Relaxed structures from a DFT study of BCl3 adsorbed on α-cristobalite SiO2(101) with 4.9 Si-CH3 per nm²

They can include metastable forms and reference structures, such as a clean host or a free molecule. Learned potentials proposed many of the starting structures, and made any amorphous part.

A slab (BC8Cl3H32O56Si32), relaxed in r2SCAN+rVV10 with the first 40 atoms held:
132
Lattice="12.8567 0 0 -2.0524 12.6918 0 0 0 30" pbc="T T F"
H 7.08 2.814 5
H 3.353 5.987 5
H -0.375 9.16 5
H 8.755 12.333 5
H 1.73 0.184 5.474
H 10.859 3.357 5.474
H 7.132 6.53 5.474
H 3.405 9.703 5.474
O 5.86 1.102 6.332
O 2.133 4.275 6.332
O 11.262 7.448 6.332
O 7.535 10.621 6.332
Si 6.589 2.542 6.355
Si 2.862 5.715 6.355
Si -0.866 8.888 6.355
Si 8.264 12.061 6.355
Si 2.254 0.294 6.843
O 9.267 0.518 6.773
Si 11.383 3.467 6.843
O 5.539 3.691 6.773
Si 7.656 6.64 6.843
O 1.812 6.864 6.773
Si 3.929 9.813 6.843
O 10.941 10.037 6.773
O 0 2.816 6.898
O 9.129 5.989 6.898
O 5.402 9.162 6.898
O 1.675 12.335 6.898
Si 5.232 0.017 7.345
O 2.383 1.84 7.29
Si 1.505 3.19 7.345
O 11.512 5.013 7.29
Si 10.634 6.363 7.345
O 7.785 8.186 7.29
Si 6.907 9.536 7.345
O 4.058 11.358 7.29
O 7.806 2.577 7.414
O 4.078 5.75 7.414
O 0.351 8.923 7.414
O 9.48 12.096 7.414
Si 9.103 1.72 7.843
Si 5.376 4.893 7.841
Si 1.648 8.066 7.841
Si 10.777 11.239 7.84
O 10.408 2.672 7.865
O 6.68 5.846 7.865
O 2.954 9.018 7.865
O -0.774 12.191 7.865
O 5.273 0.634 8.841
O 1.553 3.809 8.84
O 10.671 6.977 8.842
O 6.953 10.151 8.841
O 8.897 1.126 9.327
O 5.166 4.292 9.32
O 1.437 7.469 9.322
O 10.564 10.638 9.319
Si 4.737 0.365 10.338
O 0.254 2.115 10.349
Si 1.013 3.539 10.336
Si 10.143 6.712 10.344
Si 6.418 9.884 10.339
O 9.393 5.284 10.379
O 5.664 8.459 10.37
O 1.933 11.63 10.365
O 11.003 0.595 10.841
Si 9.54 1.276 10.801
O 3.706 1.531 10.763
O 7.277 3.763 10.827
Si 5.815 4.446 10.789
O -0.016 4.707 10.758
O 3.552 6.939 10.819
Si 2.09 7.621 10.79
O 9.112 7.878 10.771
O -0.178 10.108 10.819
Si -1.64 10.793 10.786
O 5.384 11.051 10.755
O 9.692 2.826 11.242
O 5.971 5.998 11.218
O 2.243 9.173 11.223
O -1.481 12.347 11.21
Si 12.501 0.985 11.339
Si 5.041 7.326 11.348
Si 1.309 10.5 11.346
O 5.951 0.399 11.409
O 2.22 3.563 11.417
Si 8.763 4.156 11.361
O 11.362 6.75 11.409
O 7.629 9.92 11.414
O 8.565 0.522 11.844
O 4.839 3.702 11.837
Si -0.178 5.902 11.849
O 1.122 6.872 11.841
O 10.246 10.052 11.84
Si 5.214 12.241 11.847
Si 3.544 2.725 11.853
Si 8.949 9.077 11.857
C 12.455 1.558 13.092
C 8.671 4.727 13.112
C 4.959 7.881 13.105
C 1.221 11.068 13.1
H 11.63 2.261 13.223
H 7.851 5.441 13.22
H 4.114 8.56 13.238
H 0.388 11.763 13.217
H 0.518 2.058 13.398
H 9.586 5.217 13.448
H 5.86 8.405 13.427
H 2.129 11.576 13.427
C 3.387 2.086 13.573
H 11.689 4.528 13.639
C -0.36 5.255 13.561
C 8.78 8.446 13.578
H 4.239 10.819 13.604
C 5.016 11.583 13.556
H 2.599 1.34 13.672
H 7.976 7.718 13.679
H 12.289 0.706 13.754
H 8.473 3.883 13.777
H 4.806 7.024 13.765
H 1.045 10.219 13.764
H 4.328 1.621 13.875
H 0.564 4.765 13.875
H 9.711 7.962 13.884
H 5.95 11.131 13.895
H 3.178 2.9 14.27
H -0.564 6.066 14.264
H 8.588 9.269 14.271
H 4.751 12.378 14.256
Cl 9.373 1.114 15.092
B 10.646 1.732 16.101
Cl 10.82 3.448 16.334
Cl 11.749 0.635 16.884

A slab (BC8Cl3H32O56Si32), relaxed in r2SCAN+rVV10 with the first 40 atoms held:
132
Lattice="12.8567 0 0 -2.0524 12.6918 0 0 0 30" pbc="T T F"
H 7.08 2.814 5
H 3.353 5.987 5
H -0.375 9.16 5
H 8.755 12.333 5
H 1.73 0.184 5.474
H 10.859 3.357 5.474
H 7.132 6.53 5.474
H 3.405 9.703 5.474
O 5.86 1.102 6.332
O 2.133 4.275 6.332
O 11.262 7.448 6.332
O 7.535 10.621 6.332
Si 6.589 2.542 6.355
Si 2.862 5.715 6.355
Si -0.866 8.888 6.355
Si 8.264 12.061 6.355
Si 2.254 0.294 6.843
O 9.267 0.518 6.773
Si 11.383 3.467 6.843
O 5.539 3.691 6.773
Si 7.656 6.64 6.843
O 1.812 6.864 6.773
Si 3.929 9.813 6.843
O 10.941 10.037 6.773
O 0 2.816 6.898
O 9.129 5.989 6.898
O 5.402 9.162 6.898
O 1.675 12.335 6.898
Si 5.232 0.017 7.345
O 2.383 1.84 7.29
Si 1.505 3.19 7.345
O 11.512 5.013 7.29
Si 10.634 6.363 7.345
O 7.785 8.186 7.29
Si 6.907 9.536 7.345
O 4.058 11.358 7.29
O 7.806 2.577 7.414
O 4.078 5.75 7.414
O 0.351 8.923 7.414
O 9.48 12.096 7.414
Si 9.103 1.719 7.846
Si 5.375 4.893 7.84
Si 1.648 8.066 7.841
Si 10.777 11.239 7.84
O 10.408 2.672 7.865
O 6.68 5.845 7.865
O 2.954 9.018 7.865
O -0.774 12.191 7.865
O 5.274 0.632 8.841
O 1.552 3.808 8.841
O 10.672 6.988 8.839
O 6.961 10.144 8.841
O 8.897 1.134 9.335
O 5.159 4.288 9.316
O 1.433 7.471 9.323
O 10.562 10.637 9.318
Si 4.743 0.364 10.34
O 0.258 2.106 10.345
Si 1.015 3.531 10.336
O 9.403 5.271 10.342
Si 10.142 6.705 10.337
Si 6.419 9.887 10.337
O 5.652 8.469 10.38
O 1.941 11.628 10.371
O 5.396 11.07 10.728
Si 9.536 1.278 10.813
O 3.71 1.529 10.765
O 7.276 3.766 10.812
Si 5.813 4.447 10.782
O -0.017 4.696 10.765
O 3.547 6.937 10.819
Si 2.084 7.619 10.791
O 9.103 7.858 10.785
O -0.176 10.11 10.813
Si -1.64 10.789 10.784
O 11 0.6 10.851
O 5.97 6.001 11.202
O 2.239 9.17 11.231
O -1.488 12.341 11.215
Si 12.502 0.984 11.344
O 9.682 2.827 11.264
Si 8.761 4.166 11.342
Si 5.035 7.324 11.347
Si 1.309 10.499 11.349
O 5.957 0.404 11.411
O 2.222 3.557 11.418
O 11.357 6.737 11.408
O 7.629 9.915 11.414
O 4.842 3.705 11.836
O 1.116 6.868 11.84
O 10.25 10.037 11.834
Si 5.216 12.237 11.845
O 8.565 0.524 11.862
Si 3.549 2.724 11.854
Si -0.182 5.894 11.851
Si 8.947 9.07 11.858
C 12.468 1.575 13.091
C 8.654 4.801 13.068
H 7.922 5.611 13.1
C 4.955 7.852 13.113
C 1.211 11.07 13.101
H 11.622 2.249 13.231
H 0.376 11.766 13.211
H 4.101 8.515 13.265
H 0.516 2.119 13.367
H 9.601 5.19 13.443
H 5.85 8.382 13.439
H 2.115 11.581 13.434
H 4.196 10.783 13.532
C 5.004 11.515 13.523
C 3.399 2.087 13.576
H 11.701 4.514 13.648
C -0.362 5.256 13.569
C 8.78 8.47 13.592
H 2.603 1.351 13.683
H 8.311 4.019 13.747
H 7.952 7.776 13.724
H 12.347 0.738 13.781
H 4.819 6.98 13.758
H 1.031 10.223 13.767
H 5.92 11.004 13.826
H 4.338 1.61 13.867
H 0.57 4.785 13.889
H 9.697 7.959 13.894
H 3.207 2.904 14.275
H -0.583 6.07 14.262
H 8.629 9.314 14.268
H 4.785 12.279 14.269
Cl 9.907 0.062 15.494
B 9.307 1.68 15.697
Cl 7.593 1.992 15.652
Cl 10.417 2.993 15.964

A slab (BC8Cl3H32O56Si32), relaxed in r2SCAN+rVV10 with the first 40 atoms held:
132
Lattice="12.8567 0 0 -2.0524 12.6918 0 0 0 30" pbc="T T F"
H 7.08 2.814 5
H 3.353 5.987 5
H -0.375 9.16 5
H 8.755 12.333 5
H 1.73 0.184 5.474
H 10.859 3.357 5.474
H 7.132 6.53 5.474
H 3.405 9.703 5.474
O 5.86 1.102 6.332
O 2.133 4.275 6.332
O 11.262 7.448 6.332
O 7.535 10.621 6.332
Si 6.589 2.542 6.355
Si 2.862 5.715 6.355
Si -0.866 8.888 6.355
Si 8.264 12.061 6.355
Si 2.254 0.294 6.843
O 9.267 0.518 6.773
Si 11.383 3.467 6.843
O 5.539 3.691 6.773
Si 7.656 6.64 6.843
O 1.812 6.864 6.773
Si 3.929 9.813 6.843
O 10.941 10.037 6.773
O 0 2.816 6.898
O 9.129 5.989 6.898
O 5.402 9.162 6.898
O 1.675 12.335 6.898
Si 5.232 0.017 7.345
O 2.383 1.84 7.29
Si 1.505 3.19 7.345
O 11.512 5.013 7.29
Si 10.634 6.363 7.345
O 7.785 8.186 7.29
Si 6.907 9.536 7.345
O 4.058 11.358 7.29
O 7.806 2.577 7.414
O 4.078 5.75 7.414
O 0.351 8.923 7.414
O 9.48 12.096 7.414
Si 9.104 1.719 7.843
Si 5.375 4.893 7.841
Si 1.649 8.066 7.841
Si 10.777 11.239 7.842
O 10.407 2.673 7.865
O 6.68 5.845 7.865
O 2.954 9.018 7.865
O -0.773 12.191 7.865
O 5.274 0.635 8.84
O 1.549 3.819 8.836
O 10.676 6.972 8.843
O 6.95 10.151 8.841
O 8.9 1.118 9.325
O 5.162 4.293 9.32
O 1.436 7.471 9.323
O 10.565 10.648 9.326
Si 4.736 0.363 10.336
O 0.251 2.11 10.32
Si 1.006 3.537 10.328
Si 10.139 6.714 10.341
Si 6.41 9.886 10.337
O 9.372 5.295 10.383
O 5.66 8.459 10.371
O 1.933 11.627 10.356
O 5.378 11.056 10.749
Si 9.54 1.274 10.8
O 3.702 1.526 10.762
O 7.268 3.76 10.83
Si 5.807 4.445 10.791
O -0.028 4.698 10.768
O 3.546 6.943 10.829
Si 2.082 7.621 10.794
O 9.116 7.894 10.751
O -0.186 10.116 10.834
Si -1.647 10.804 10.798
O 11.004 0.597 10.855
O 9.69 2.829 11.223
O 5.964 5.997 11.223
O 2.231 9.173 11.232
O -1.487 12.356 11.228
Si 12.502 1.002 11.342
Si 1.307 10.505 11.346
O 5.947 0.399 11.412
O 2.213 3.559 11.409
Si 8.756 4.153 11.356
O 11.351 6.743 11.415
Si 5.037 7.327 11.351
O 7.621 9.925 11.412
O 8.562 0.526 11.846
O 4.83 3.699 11.837
O 1.112 6.868 11.839
Si 8.941 9.08 11.846
O 10.234 10.06 11.848
Si 5.212 12.243 11.847
Si 3.535 2.721 11.85
Si -0.188 5.897 11.854
C 12.489 1.637 13.074
C 8.678 4.697 13.119
C 4.965 7.886 13.107
C 1.232 11.098 13.092
H 4.17 8.626 13.227
H 0.398 11.796 13.198
H 11.579 2.214 13.251
H 0.483 2.289 13.276
H 7.806 5.336 13.27
H 9.561 5.255 13.43
H 5.897 8.339 13.446
H 2.138 11.617 13.405
C 3.363 2.086 13.57
C -0.364 5.274 13.578
H 8.074 7.546 13.563
C 8.738 8.411 13.552
H 4.168 10.908 13.637
C 5.025 11.576 13.553
H 2.548 1.37 13.671
H 11.698 4.536 13.676
H 12.509 0.816 13.791
H 8.573 3.829 13.774
H 4.738 7.041 13.761
H 1.062 10.262 13.774
H 5.915 11.009 13.828
H 4.288 1.589 13.873
H 0.57 4.807 13.9
H 9.702 8.098 13.959
H 8.309 9.162 14.218
H 3.182 2.908 14.266
H -0.576 6.101 14.26
H 4.903 12.383 14.279
Cl 8.32 12.049 15.046
Cl -1.711 11.018 15.224
B 9.51 11.036 15.813
Cl 9.059 10.039 17.165

A slab (BC8Cl3H32O56Si32), relaxed in r2SCAN+rVV10 with the first 40 atoms held:
132
Lattice="12.8567 0 0 -2.0524 12.6918 0 0 0 30" pbc="T T F"
H 7.08 2.814 5
H 3.353 5.987 5
H -0.375 9.16 5
H 8.755 12.333 5
H 1.73 0.184 5.474
H 10.859 3.357 5.474
H 7.132 6.53 5.474
H 3.405 9.703 5.474
O 5.86 1.102 6.332
O 2.133 4.275 6.332
O 11.262 7.448 6.332
O 7.535 10.621 6.332
Si 6.589 2.542 6.355
Si 2.862 5.715 6.355
Si -0.866 8.888 6.355
Si 8.264 12.061 6.355
Si 2.254 0.294 6.843
O 9.267 0.518 6.773
Si 11.383 3.467 6.843
O 5.539 3.691 6.773
Si 7.656 6.64 6.843
O 1.812 6.864 6.773
Si 3.929 9.813 6.843
O 10.941 10.037 6.773
O 0 2.816 6.898
O 9.129 5.989 6.898
O 5.402 9.162 6.898
O 1.675 12.335 6.898
Si 5.232 0.017 7.345
O 2.383 1.84 7.29
Si 1.505 3.19 7.345
O 11.512 5.013 7.29
Si 10.634 6.363 7.345
O 7.785 8.186 7.29
Si 6.907 9.536 7.345
O 4.058 11.358 7.29
O 7.806 2.577 7.414
O 4.078 5.75 7.414
O 0.351 8.923 7.414
O 9.48 12.096 7.414
Si 9.105 1.719 7.845
Si 5.375 4.893 7.841
Si 1.648 8.066 7.841
Si 10.777 11.239 7.841
O 10.408 2.674 7.865
O 6.68 5.845 7.865
O 2.954 9.018 7.865
O -0.774 12.19 7.865
O 5.269 0.633 8.841
O 1.551 3.825 8.833
O 10.672 6.973 8.843
O 6.953 10.147 8.842
O 8.912 1.122 9.331
O 5.161 4.293 9.32
O 1.434 7.472 9.324
O 10.558 10.643 9.321
Si 4.73 0.366 10.338
O 0.246 2.113 10.303
Si 1.002 3.542 10.322
Si 10.131 6.718 10.341
Si 6.41 9.887 10.339
O 9.366 5.298 10.384
O 5.652 8.463 10.372
O 1.927 11.63 10.367
O 9.111 7.9 10.749
O 5.378 11.061 10.739
Si 9.538 1.282 10.811
O 3.696 1.53 10.76
O 7.263 3.763 10.835
Si 5.802 4.448 10.792
O -0.033 4.699 10.763
O 3.541 6.944 10.831
Si 2.077 7.623 10.796
O -0.191 10.112 10.824
Si -1.651 10.801 10.791
O 11.005 0.611 10.888
O 9.683 2.835 11.237
O 5.96 6 11.22
O 2.225 9.174 11.236
O -1.485 12.356 11.21
Si 12.516 1.007 11.335
O 5.944 0.405 11.409
O 2.204 3.559 11.408
Si 8.749 4.161 11.363
O 11.345 6.746 11.412
Si 5.032 7.33 11.352
O 7.614 9.922 11.422
Si 1.297 10.505 11.35
O 8.557 0.526 11.848
Si 3.529 2.725 11.85
O 4.822 3.705 11.836
O 1.105 6.868 11.839
O 10.23 10.066 11.844
Si 5.206 12.243 11.841
Si -0.196 5.898 11.851
Si 8.94 9.082 11.853
C 12.585 1.644 13.074
C 8.666 4.713 13.121
C 4.96 7.885 13.109
C 1.2 11.087 13.099
H 0.421 2.48 13.168
H 4.166 8.624 13.232
H 0.345 11.758 13.21
H 7.817 5.386 13.258
H 11.604 1.981 13.413
H 9.565 5.239 13.443
H 5.892 8.336 13.449
H 2.089 11.63 13.419
C 4.999 11.559 13.538
C 3.358 2.091 13.57
C -0.38 5.27 13.572
H 8.007 7.628 13.609
C 8.771 8.402 13.555
H 4.112 10.93 13.608
H 0.074 0.859 13.749
H 2.545 1.372 13.67
H 11.707 4.502 13.652
H 8.52 3.853 13.778
H 4.732 7.038 13.761
H 1.051 10.242 13.776
H 5.858 10.941 13.803
H 4.284 1.6 13.875
H 0.563 4.84 13.916
H 9.72 7.958 13.867
H -0.64 6.087 14.249
H 3.172 2.913 14.264
H 8.518 9.188 14.268
H 4.913 12.356 14.28
Cl 8.258 12.12 14.654
Cl 10.957 10.967 15.338
B 9.709 12.15 15.611
Cl 11.971 0.676 16.837
